Relaxed crystal structures

K3Sm(BO3)2 (Pnma), relaxed in r2SCAN:
{"group": "Pnma", "cell": {"a": 8.984, "b": 7.13, "c": 11.146}, "sites": [["K", "4c", 0.061, 0.25, 0.1323], ["K", "8d", 0.1967, 0.0036, 0.4038], ["Sm", "4c", 0.128, 0.25, 0.6699], ["B", "4c", 0.4104, 0.25, 0.1155], ["B", "4c", 0.4393, 0.25, 0.6253], ["O", "4c", 0.0909, 0.25, 0.8859], ["O", "4c", 0.3401, 0.25, 0.5323], ["O", "4c", 0.3805, 0.25, 0.742], ["O", "4c", 0.4911, 0.25, 0.0094], ["O", "8d", 0.1288, 0.5813, 0.6688]]}

K3Y(BO3)2 (Pnnm), relaxed in r2SCAN:
{"group": "Pnnm", "cell": {"a": 9.365, "b": 6.8, "c": 5.533}, "sites": [["Y", "2a", 0, 0, 0], ["K", "2c", 0, 0.5, 0], ["K", "4g", 0.3321, 0.2721, 0], ["B", "4g", 0.166, 0.2366, 0.5], ["O", "4g", 0.3046, 0.307, 0.5], ["O", "8h", 0.0968, 0.2001, 0.2837]]}

K3Lu(BO3)2 (Pnma), relaxed in r2SCAN:
{"group": "Pnma", "cell": {"a": 8.813, "b": 6.922, "c": 11.057}, "sites": [["K", "4c", 0.0604, 0.25, 0.1295], ["K", "8d", 0.1983, 0.0076, 0.4021], ["Lu", "4c", 0.1251, 0.25, 0.6697], ["B", "4c", 0.413, 0.25, 0.1126], ["B", "4c", 0.435, 0.25, 0.6316], ["O", "4c", 0.0891, 0.25, 0.8789], ["O", "4c", 0.3332, 0.25, 0.5386], ["O", "4c", 0.3754, 0.25, 0.7478], ["O", "4c", 0.4915, 0.25, 0.0042], ["O", "8d", 0.1253, 0.5763, 0.6682]]}

K3Lu(BO3)2 (Pnnm), relaxed in r2SCAN:
{"group": "Pnnm", "cell": {"a": 9.26, "b": 6.75, "c": 5.482}, "sites": [["Lu", "2a", 0, 0, 0], ["K", "2c", 0, 0.5, 0], ["K", "4g", 0.3325, 0.2726, 0], ["B", "4g", 0.1665, 0.2349, 0.5], ["O", "4g", 0.3055, 0.3098, 0.5], ["O", "8h", 0.0969, 0.1963, 0.2816]]}

K3Y(BO3)2 (P-3m1), relaxed in r2SCAN:
{"group": "P-3m1", "cell": {"a": 5.524, "c": 6.796}, "sites": [["Y", "1a", 0, 0, 0], ["K", "1b", 0, 0, 0.5], ["K", "2d", "1/3", "2/3", 0.7572], ["B", "2d", "1/3", "2/3", 0.2021], ["O", "6i", 0.1887, 0.8113, 0.2013]]}

K3Lu(BO3)2 (P-3m1), relaxed in r2SCAN:
{"group": "P-3m1", "cell": {"a": 5.475, "c": 6.757}, "sites": [["Lu", "1a", 0, 0, 0], ["K", "1b", 0, 0, 0.5], ["K", "2d", "1/3", "2/3", 0.7578], ["B", "2d", "1/3", "2/3", 0.1978], ["O", "6i", 0.1874, 0.8126, 0.1973]]}

K3Sc(BO3)2 (P-3m1), relaxed in r2SCAN:
{"group": "P-3m1", "cell": {"a": 5.372, "c": 6.666}, "sites": [["Sc", "1a", 0, 0, 0], ["K", "1b", 0, 0, 0.5], ["K", "2d", "1/3", "2/3", 0.7574], ["B", "2d", "1/3", "2/3", 0.1889], ["O", "6i", 0.1846, 0.8154, 0.1891]]}

LuCu3(BO3)2 (R-3), relaxed in r2SCAN:
{"group": "R-3", "cell": {"a": 5.144, "c": 17.293}, "sites": [["Lu", "3a", 0, 0, 0], ["Cu", "9d", 0.5, 0, 0.5], ["B", "6c", 0, 0, 0.4112], ["O", "18f", 0.2907, 0.3792, 0.0779]]}

Na3Y(BO3)2 (P212121), relaxed in r2SCAN:
{"group": "P2_12_12_1", "cell": {"a": 8.474, "b": 6.634, "c": 10.462}, "sites": [["Na", "4a", 0.0546, 0.3364, 0.8685], ["Na", "4a", 0.201, 0.9812, 0.1621], ["Na", "4a", 0.1923, 0.4832, 0.1538], ["Y", "4a", 0.1321, 0.2447, 0.4205], ["B", "4a", 0.4074, 0.2603, 0.8763], ["B", "4a", 0.4471, 0.211, 0.3664], ["O", "4a", 0.1066, 0.2703, 0.6478], ["O", "4a", 0.3395, 0.2182, 0.269], ["O", "4a", 0.3874, 0.1941, 0.4909], ["O", "4a", 0.4936, 0.2712, 0.7636], ["O", "4a", 0.1848, 0.5793, 0.4144], ["O", "4a", 0.084, 0.9135, 0.4485]]}

Na3Y(BO3)2 (Pnma), relaxed in r2SCAN:
{"group": "Pnma", "cell": {"a": 8.919, "b": 6.864, "c": 9.459}, "sites": [["Na", "4c", 0.0911, 0.25, 0.132], ["Na", "8d", 0.2295, 0.0053, 0.3883], ["Y", "4c", 0.1383, 0.25, 0.6473], ["B", "4c", 0.3995, 0.25, 0.1256], ["B", "4c", 0.4499, 0.25, 0.6219], ["O", "4c", 0.103, 0.25, 0.8881], ["O", "4c", 0.3571, 0.25, 0.5072], ["O", "4c", 0.3882, 0.25, 0.7581], ["O", "4c", 0.5459, 0.25, 0.0772], ["O", "8d", 0.1744, 0.5765, 0.6507]]}

Na3Tb(BO3)2 (P212121), relaxed in r2SCAN:
{"group": "P2_12_12_1", "cell": {"a": 8.488, "b": 6.634, "c": 10.518}, "sites": [["Na", "4a", 0.055, 0.3336, 0.8682], ["Na", "4a", 0.2007, 0.9794, 0.1633], ["Na", "4a", 0.1926, 0.4811, 0.1548], ["Tb", "4a", 0.1321, 0.244, 0.4209], ["B", "4a", 0.4085, 0.261, 0.8761], ["B", "4a", 0.4474, 0.2079, 0.3663], ["O", "4a", 0.1066, 0.2715, 0.6474], ["O", "4a", 0.3402, 0.2159, 0.2693], ["O", "4a", 0.3876, 0.1881, 0.4901], ["O", "4a", 0.493, 0.2722, 0.7631], ["O", "4a", 0.1858, 0.5804, 0.4132], ["O", "4a", 0.0792, 0.9114, 0.4487]]}

Na3Dy(BO3)2 (P212121), relaxed in r2SCAN:
{"group": "P2_12_12_1", "cell": {"a": 8.467, "b": 6.636, "c": 10.452}, "sites": [["Na", "4a", 0.0545, 0.3359, 0.8686], ["Na", "4a", 0.2006, 0.9816, 0.1623], ["Na", "4a", 0.1919, 0.4835, 0.1541], ["Dy", "4a", 0.1324, 0.2447, 0.4207], ["B", "4a", 0.4075, 0.2603, 0.8761], ["B", "4a", 0.4471, 0.2112, 0.3665], ["O", "4a", 0.1068, 0.27, 0.6474], ["O", "4a", 0.3395, 0.2184, 0.2691], ["O", "4a", 0.3874, 0.1942, 0.4912], ["O", "4a", 0.494, 0.2711, 0.7634], ["O", "4a", 0.1847, 0.5791, 0.414], ["O", "4a", 0.0842, 0.9135, 0.4483]]}
